Relaxed structures: Fd-3m ScNi2(111) on Pbam Ru5Si3(100)

4 cells of ScNi2(111) on 2 of Ru5Si3(100), with [1-21] along [001]; the film is strained by +1.1% and −4.1% in the plane and +1.2% along its normal. The learned potential PET-MAD placed the film on the substrate, for up to three pairs of terminations. DFT then relaxed up to 6 Å on each side of the interface, with the rest of the substrate held and the rest of the film rigid, and the same atoms of each slab alone.

The interface (48 Ni, 50 Ru, 24 Sc and 30 Si atoms), relaxed in r2SCAN+rVV10:
152
Lattice="8.0324 0 0 0 9.7748 0 0 0 38.4" pbc="T T F"
Si 0.001 9.691 7.397
Si 4.017 9.691 7.397
Ru 0.001 4.782 7.47
Ru 4.017 4.782 7.47
Ru 0 2.204 8.006
Ru 4.016 2.204 8.006
Si 2.012 6.174 8.024
Si 6.028 6.174 8.024
Ru 2.008 8.826 8.14
Ru 6.024 8.826 8.14
Ru 2.011 3.705 8.817
Ru 6.027 3.705 8.817
Ru 0.004 7.21 8.913
Ru 4.02 7.21 8.913
Si 2.01 1.313 9.157
Si 6.026 1.313 9.157
Si 0.003 4.933 9.803
Si 4.019 4.933 9.803
Ru 0 0.001 9.891
Ru 4.016 0.001 9.891
Si 2.009 8.441 10.53
Si 6.025 8.441 10.53
Ru 0.002 2.692 10.577
Ru 4.018 2.692 10.577
Ru 2.01 5.912 10.582
Ru 6.026 5.912 10.582
Ru 2.009 1.119 11.549
Ru 6.025 1.119 11.549
Ru 0.001 7.547 11.552
Ru 4.018 7.547 11.552
Si 2.009 3.577 11.685
Si 6.026 3.577 11.685
Si 0 0 12.372
Si 4.016 0 12.372
Ru 0 4.887 12.372
Ru 4.016 4.887 12.372
Si 2.008 6.221 13.052
Si 6.024 6.221 13.052
Ru 0 2.219 13.196
Ru 4.016 2.219 13.196
Ru 2.008 8.706 13.238
Ru 6.024 8.706 13.238
Ru 2.008 3.818 14.122
Ru 6.024 3.818 14.122
Ru 0 7.107 14.164
Ru 4.016 7.107 14.164
Si 6.024 1.33 14.338
Si 2.01 1.334 14.353
Si 8.016 4.865 14.874
Si 4.028 4.874 14.963
Ru 0.002 9.702 15.039
Ru 4.018 9.771 14.989
Si 2.015 8.45 15.645
Ru 0.004 2.596 15.714
Ru 1.999 6.004 15.741
Si 6.03 8.435 15.652
Ru 4.03 2.639 15.816
Ru 6.025 6.01 15.83
Si 2.041 3.539 16.702
Ru 1.982 1.014 16.831
Ru 6.015 1.033 16.813
Si 6.021 3.519 16.798
Ru 3.995 7.582 16.805
Ru 0.019 7.5 16.949
Ru 0.018 4.774 17.291
Ru 4.015 4.881 17.488
Si 3.969 0.072 17.631
Si 8.004 9.725 17.675
Si 2.113 6.331 18.039
Si 6.186 6.363 18.234
Ru 8.027 2.3 18.313
Ru 4.005 2.336 18.601
Ru 5.849 8.764 18.69
Ru 2.071 8.649 18.758
Ru 1.879 3.988 19.174
Ru 6.166 4.174 19.193
Si 1.917 1.398 19.3
Si 6.088 1.45 19.301
Ru 4.094 6.904 19.39
Ru 0.314 6.018 19.536
Sc 7.861 8.259 20.221
Sc 4.004 0.065 20.521
Sc 3.983 4.77 20.622
Sc 7.968 2.853 20.901
Ni 1.398 0.294 21.213
Ni 5.351 2.578 21.192
Ni 5.359 7.73 21.261
Ni 1.425 4.984 21.395
Sc 6.713 5.503 21.629
Sc 2.493 7.423 21.575
Sc 2.727 2.527 21.789
Sc 6.611 0.325 21.935
Ni 2.69 0.218 23.242
Ni 0.691 1.455 23.239
Ni 4.715 3.91 23.192
Ni 4.684 6.378 23.177
Ni 0.676 8.796 23.181
Ni 4.686 1.46 23.268
Ni 6.691 2.696 23.264
Ni 0.703 3.903 23.322
Ni 2.715 5.111 23.309
Ni 0.682 6.346 23.265
Ni 6.718 7.631 23.269
Ni 4.685 8.796 23.264
Sc 6.726 5.134 24.642
Sc 2.72 7.574 24.642
Sc 2.714 2.702 24.744
Sc 6.733 0.244 24.805
Ni 4.062 0.243 25.238
Ni 0.038 2.665 25.243
Ni 4.11 5.142 25.226
Ni 0.073 7.593 25.234
Sc 1.433 0.227 25.729
Sc 5.428 2.711 25.737
Sc 1.41 5.158 25.738
Sc 5.428 7.553 25.721
Ni 5.44 0.245 27.21
Ni 3.439 1.463 27.21
Ni 7.454 1.47 27.21
Ni 1.424 2.689 27.21
Ni 3.438 3.914 27.21
Ni 7.455 3.907 27.21
Ni 5.44 5.132 27.21
Ni 3.439 6.351 27.21
Ni 7.454 6.357 27.21
Ni 1.424 7.576 27.21
Ni 3.438 8.801 27.21
Ni 7.455 8.794 27.21
Sc 1.438 0.244 28.722
Sc 5.454 2.687 28.722
Sc 1.438 5.131 28.722
Sc 5.454 7.575 28.722
Ni 6.803 0.245 29.159
Ni 2.787 2.689 29.159
Ni 6.803 5.133 29.159
Ni 2.787 7.576 29.159
Sc 4.15 0.243 29.912
Sc 0.134 2.687 29.912
Sc 4.15 5.131 29.912
Sc 0.134 7.574 29.912
Ni 0.146 0.24 31.058
Ni 2.136 1.447 31.061
Ni 6.155 1.482 31.064
Ni 4.162 2.683 31.058
Ni 2.139 3.925 31.064
Ni 6.152 3.891 31.061
Ni 0.146 5.127 31.058
Ni 2.136 6.334 31.061
Ni 6.155 6.369 31.064
Ni 4.162 7.571 31.058
Ni 2.139 8.813 31.064
Ni 6.152 8.778 31.061

The strained slab of Fd-3m ScNi2(111) alone (48 Ni and 24 Sc atoms), relaxed in r2SCAN+rVV10:
72
Lattice="8.0324 0 0 0 9.7748 0 0 0 24" pbc="T T F"
Sc 3.956 0.244 6.766
Sc 7.973 2.687 6.766
Sc 3.956 5.131 6.766
Sc 7.973 7.575 6.766
Ni 1.335 0.243 7.354
Ni 5.351 2.687 7.354
Ni 1.335 5.131 7.354
Ni 5.351 7.574 7.354
Sc 6.698 0.244 7.955
Sc 2.682 2.688 7.955
Sc 6.698 5.131 7.955
Sc 2.682 7.575 7.955
Ni 2.717 0.244 9.317
Ni 0.699 1.474 9.329
Ni 4.715 1.457 9.329
Ni 6.734 2.688 9.317
Ni 0.699 3.901 9.329
Ni 4.715 3.918 9.329
Ni 2.717 5.131 9.317
Ni 4.715 6.345 9.329
Ni 0.699 6.362 9.329
Ni 6.734 7.575 9.317
Ni 0.699 8.788 9.329
Ni 4.715 8.805 9.329
Sc 6.74 0.244 10.862
Sc 2.724 2.688 10.862
Sc 6.74 5.131 10.862
Sc 2.724 7.575 10.862
Ni 4.07 0.244 11.335
Ni 0.054 2.688 11.335
Ni 4.07 5.131 11.335
Ni 0.054 7.575 11.335
Sc 1.419 0.244 11.831
Sc 5.435 2.688 11.831
Sc 1.419 5.132 11.831
Sc 5.435 7.575 11.831
Ni 5.436 0.244 13.315
Ni 3.435 1.463 13.315
Ni 7.45 1.469 13.315
Ni 1.42 2.688 13.315
Ni 3.434 3.913 13.315
Ni 7.451 3.906 13.315
Ni 5.436 5.132 13.315
Ni 3.435 6.35 13.315
Ni 7.45 6.357 13.315
Ni 1.42 7.575 13.315
Ni 3.434 8.8 13.315
Ni 7.451 8.794 13.315
Sc 1.434 0.243 14.827
Sc 5.45 2.687 14.827
Sc 1.434 5.13 14.827
Sc 5.45 7.574 14.827
Ni 6.799 0.244 15.264
Ni 2.783 2.688 15.264
Ni 6.799 5.132 15.264
Ni 2.783 7.575 15.264
Sc 4.146 0.243 16.017
Sc 0.13 2.686 16.017
Sc 4.146 5.13 16.017
Sc 0.13 7.574 16.017
Ni 0.142 0.239 17.163
Ni 2.132 1.446 17.167
Ni 6.151 1.481 17.169
Ni 4.158 2.683 17.163
Ni 2.135 3.924 17.169
Ni 6.148 3.89 17.167
Ni 0.142 5.126 17.163
Ni 2.132 6.334 17.167
Ni 6.151 6.368 17.169
Ni 4.158 7.57 17.163
Ni 2.135 8.812 17.169
Ni 6.148 8.777 17.167

The interface (48 Ni, 50 Ru, 24 Sc and 30 Si atoms), relaxed in r2SCAN+rVV10:
152
Lattice="8.0324 0 0 0 9.7748 0 0 0 38.4" pbc="T T F"
Ru 4.013 2.037 7.405
Ru 8.029 2.037 7.405
Si 2.008 6.086 7.542
Si 6.024 6.086 7.542
Ru 2.01 8.728 7.598
Ru 6.026 8.728 7.598
Ru 2.013 3.737 8.286
Ru 6.029 3.737 8.286
Ru 0.002 7.212 8.307
Ru 4.019 7.212 8.307
Si 2.006 1.223 8.401
Si 6.022 1.223 8.401
Si 0.004 4.924 9.054
Si 4.02 4.924 9.054
Ru 4.015 0.005 9.221
Ru 8.031 0.005 9.221
Ru 0.003 2.69 9.892
Ru 4.019 2.69 9.892
Si 2.008 8.495 9.918
Si 6.024 8.495 9.918
Ru 2.01 5.947 9.988
Ru 6.027 5.947 9.988
Ru 2.009 1.133 10.853
Ru 6.025 1.133 10.853
Ru 0.001 7.548 10.899
Ru 4.017 7.548 10.899
Si 2.011 3.597 10.986
Si 6.027 3.597 10.986
Si 0 0.003 11.738
Si 4.016 0.003 11.738
Ru 0.001 4.879 11.709
Ru 4.018 4.879 11.709
Si 2.008 6.221 12.38
Si 6.024 6.221 12.38
Ru 0 2.219 12.525
Ru 4.016 2.219 12.525
Ru 2.008 8.706 12.567
Ru 6.024 8.706 12.567
Ru 2.008 3.818 13.45
Ru 6.024 3.818 13.45
Ru 0 7.107 13.492
Ru 4.016 7.107 13.492
Si 2.008 1.334 13.636
Si 6.024 1.334 13.636
Si 0.05 4.88 14.286
Si 3.97 4.881 14.287
Ru 0.042 9.761 14.335
Ru 3.968 9.773 14.333
Si 6.026 8.385 14.927
Si 2.01 8.473 14.991
Ru 6.026 5.858 15.084
Ru 4.088 2.661 15.168
Ru 7.959 2.653 15.16
Ru 2.014 6.064 15.246
Ru 6.025 1.007 15.999
Si 2.012 3.675 15.98
Ru 1.999 1.193 16.113
Ru 4.158 7.515 16.123
Ru 7.899 7.507 16.117
Si 6.026 3.437 16.472
Si 3.991 0.045 16.849
Ru 0.017 4.835 16.844
Si 0.032 0.032 16.864
Ru 4.005 4.851 16.87
Si 6.016 6.496 17.363
Ru 2.01 8.409 17.515
Si 2.013 5.999 17.675
Ru 6.034 8.776 17.76
Ru 7.551 2.196 18.048
Ru 4.527 2.238 18.071
Si 2.043 0.987 18.43
Ru 1.997 3.324 18.368
Ru 6.005 4.72 18.799
Ru 0.011 6.826 18.813
Ru 3.997 6.832 18.894
Si 0.182 4.41 19.295
Si 3.794 4.415 19.333
Si 6.07 0.78 19.359
Ru 0.258 9.418 19.355
Ru 3.864 9.503 19.358
Sc 6.029 7.88 20.361
Sc 1.949 5.966 20.587
Sc 5.926 3.099 20.783
Sc 1.991 0.861 21.033
Ni 7.347 5.536 21.14
Ni 3.255 3.283 21.204
Ni 3.275 8.093 21.244
Ni 7.285 0.848 21.313
Sc 4.645 5.677 21.712
Sc 0.53 8.164 21.828
Sc 4.726 0.577 21.885
Sc 0.681 3.345 21.873
Ni 4.645 3.224 23.199
Ni 6.655 4.447 23.23
Ni 0.629 5.673 23.214
Ni 2.628 6.88 23.249
Ni 6.642 6.877 23.157
Ni 0.628 0.807 23.307
Ni 2.669 2.013 23.273
Ni 6.665 2.021 23.308
Ni 2.652 4.453 23.251
Ni 4.643 8.072 23.256
Ni 2.642 9.305 23.297
Ni 6.668 9.337 23.303
Sc 4.662 5.668 24.703
Sc 4.658 0.795 24.785
Sc 0.635 3.233 24.787
Sc 0.656 8.107 24.757
Ni 5.984 3.251 25.244
Ni 1.979 5.669 25.235
Ni 6.023 8.079 25.224
Ni 2.006 0.789 25.262
Sc 7.361 5.676 25.741
Sc 7.373 0.775 25.769
Sc 3.354 3.247 25.757
Sc 3.372 8.1 25.757
Ni 3.36 0.783 27.225
Ni 1.359 2.001 27.225
Ni 5.374 2.008 27.224
Ni 7.376 3.226 27.225
Ni 5.375 4.445 27.225
Ni 1.357 4.451 27.224
Ni 3.36 5.67 27.225
Ni 1.359 6.888 27.225
Ni 5.374 6.895 27.224
Ni 7.376 8.114 27.225
Ni 1.357 9.339 27.224
Ni 5.375 9.332 27.225
Sc 7.39 0.781 28.737
Sc 3.374 3.225 28.737
Sc 7.39 5.669 28.737
Sc 3.374 8.113 28.737
Ni 4.723 0.783 29.173
Ni 0.707 3.226 29.173
Ni 4.723 5.67 29.173
Ni 0.707 8.114 29.173
Sc 2.07 0.781 29.927
Sc 6.086 3.225 29.927
Sc 2.07 5.668 29.927
Sc 6.086 8.112 29.927
Ni 6.098 0.777 31.072
Ni 0.056 1.985 31.076
Ni 4.075 2.019 31.079
Ni 2.082 3.221 31.072
Ni 4.072 4.428 31.076
Ni 0.059 4.463 31.079
Ni 6.098 5.665 31.072
Ni 0.056 6.872 31.076
Ni 4.075 6.907 31.079
Ni 2.082 8.108 31.072
Ni 4.072 9.316 31.076
Ni 0.059 9.35 31.079

The interface (48 Ni, 50 Ru, 24 Sc and 30 Si atoms), relaxed in r2SCAN+rVV10:
152
Lattice="8.0324 0 0 0 9.7748 0 0 0 38.4" pbc="T T F"
Ru 0.008 7.106 7.322
Ru 4.024 7.106 7.322
Ru 2.007 3.989 7.418
Ru 6.023 3.989 7.418
Si 2.011 1.579 7.677
Si 6.027 1.579 7.677
Si 2.015 8.34 8.146
Si 6.031 8.34 8.146
Ru 0.003 0.015 8.232
Ru 4.019 0.015 8.232
Si 4.014 4.946 8.225
Si 8.03 4.946 8.225
Ru 0.001 2.596 8.847
Ru 4.017 2.596 8.847
Ru 2.007 6.138 9.087
Ru 6.024 6.138 9.087
Ru 4.015 7.62 9.836
Ru 8.031 7.62 9.836
Si 2.01 3.579 9.932
Si 6.026 3.579 9.932
Ru 2.008 1.103 9.978
Ru 6.024 1.103 9.978
Ru 0 4.874 10.673
Ru 4.016 4.874 10.673
Si 0 9.765 10.735
Si 4.016 9.765 10.735
Ru 0 2.233 11.496
Ru 4.016 2.233 11.496
Si 2.009 6.177 11.481
Si 6.025 6.177 11.481
Ru 2.007 8.659 11.579
Ru 6.023 8.659 11.579
Ru 2.008 3.818 12.421
Ru 6.024 3.818 12.421
Ru 0 7.107 12.463
Ru 4.016 7.107 12.463
Si 2.008 1.334 12.607
Si 6.024 1.334 12.607
Ru 0 0 13.287
Ru 4.016 0 13.287
Si 0 4.887 13.287
Si 4.016 4.887 13.287
Si 2.008 8.441 13.967
Si 6.024 8.441 13.967
Ru 0 2.668 14.111
Ru 4.016 2.668 14.111
Ru 2.008 5.961 14.155
Ru 6.018 6.001 14.163
Ru 2.01 1.085 15.03
Ru 6.009 1.067 15.04
Si 2.007 3.606 15.008
Si 6.024 3.61 15.042
Ru 0.036 7.541 15.117
Ru 3.969 7.527 15.108
Ru 8.01 4.914 15.843
Ru 4.041 4.859 15.897
Si 0.005 9.766 15.855
Si 4 9.771 15.867
Si 6.006 6.131 16.61
Si 2.029 6.185 16.59
Ru 0.004 2.177 16.707
Ru 5.992 8.593 16.653
Ru 3.956 2.146 16.836
Ru 2.017 8.713 16.791
Ru 1.968 3.764 17.37
Si 6.005 1.117 17.523
Ru 6.049 3.706 17.479
Si 1.947 1.175 17.817
Ru 0.014 7.106 17.756
Ru 4.013 7.073 17.79
Si 7.992 4.794 18.309
Ru 7.925 9.757 18.438
Si 4.038 4.662 18.494
Ru 4.108 9.723 18.658
Si 6.093 8.202 19.021
Si 1.966 8.079 19.085
Ru 2.017 5.646 19.271
Ru 6.047 5.78 19.326
Ru 0.293 2.68 19.371
Ru 2.952 2.585 19.489
Sc 5.513 2.549 19.783
Sc 4.154 7.3 20.71
Sc 0.731 0.144 20.885
Ni 6.042 9.669 20.858
Sc 0.445 4.837 21.118
Ni 1.709 7.349 21.302
Ni 5.92 4.853 21.438
Sc 3.635 0.592 21.468
Ni 1.674 2.452 21.506
Sc 3.441 4.382 21.541
Sc 7.1 7.427 21.653
Sc 7.138 2.372 22.092
Ni 5.173 8.532 23.12
Ni 7.19 9.729 23.198
Ni 5.221 1.186 23.347
Ni 1.143 6.134 23.32
Ni 5.172 6.098 23.274
Ni 3.148 7.314 23.254
Ni 1.165 8.544 23.28
Ni 1.155 1.216 23.421
Ni 3.18 2.417 23.394
Ni 5.204 3.63 23.399
Ni 1.165 3.653 23.445
Ni 7.169 4.871 23.443
Sc 3.164 9.722 24.589
Sc 3.174 4.908 24.651
Sc 7.197 7.326 24.705
Sc 7.22 2.43 24.943
Ni 4.53 7.355 25.24
Ni 4.552 2.399 25.325
Ni 0.538 4.92 25.349
Ni 0.476 9.725 25.304
Sc 1.938 2.417 25.82
Sc 5.86 4.905 25.818
Sc 1.883 7.334 25.808
Sc 5.853 9.728 25.785
Ni 3.896 1.215 27.279
Ni 7.913 1.208 27.28
Ni 5.898 2.433 27.28
Ni 3.897 3.652 27.28
Ni 7.912 3.658 27.279
Ni 1.881 4.877 27.28
Ni 3.896 6.102 27.279
Ni 7.913 6.095 27.28
Ni 5.898 7.321 27.28
Ni 3.897 8.539 27.28
Ni 7.912 8.546 27.279
Ni 1.881 9.764 27.28
Sc 1.896 2.432 28.791
Sc 5.912 4.876 28.791
Sc 1.896 7.319 28.791
Sc 5.912 9.763 28.791
Ni 7.261 2.433 29.228
Ni 3.245 4.877 29.228
Ni 7.261 7.321 29.228
Ni 3.245 9.764 29.228
Sc 4.608 2.432 29.981
Sc 0.592 4.875 29.981
Sc 4.608 7.319 29.981
Sc 0.592 9.763 29.981
Ni 2.597 1.226 31.133
Ni 6.61 1.191 31.131
Ni 0.604 2.428 31.127
Ni 2.594 3.635 31.131
Ni 6.613 3.67 31.133
Ni 4.62 4.872 31.127
Ni 2.597 6.114 31.133
Ni 6.61 6.079 31.131
Ni 0.604 7.315 31.127
Ni 2.594 8.523 31.131
Ni 6.613 8.557 31.133
Ni 4.62 9.759 31.127
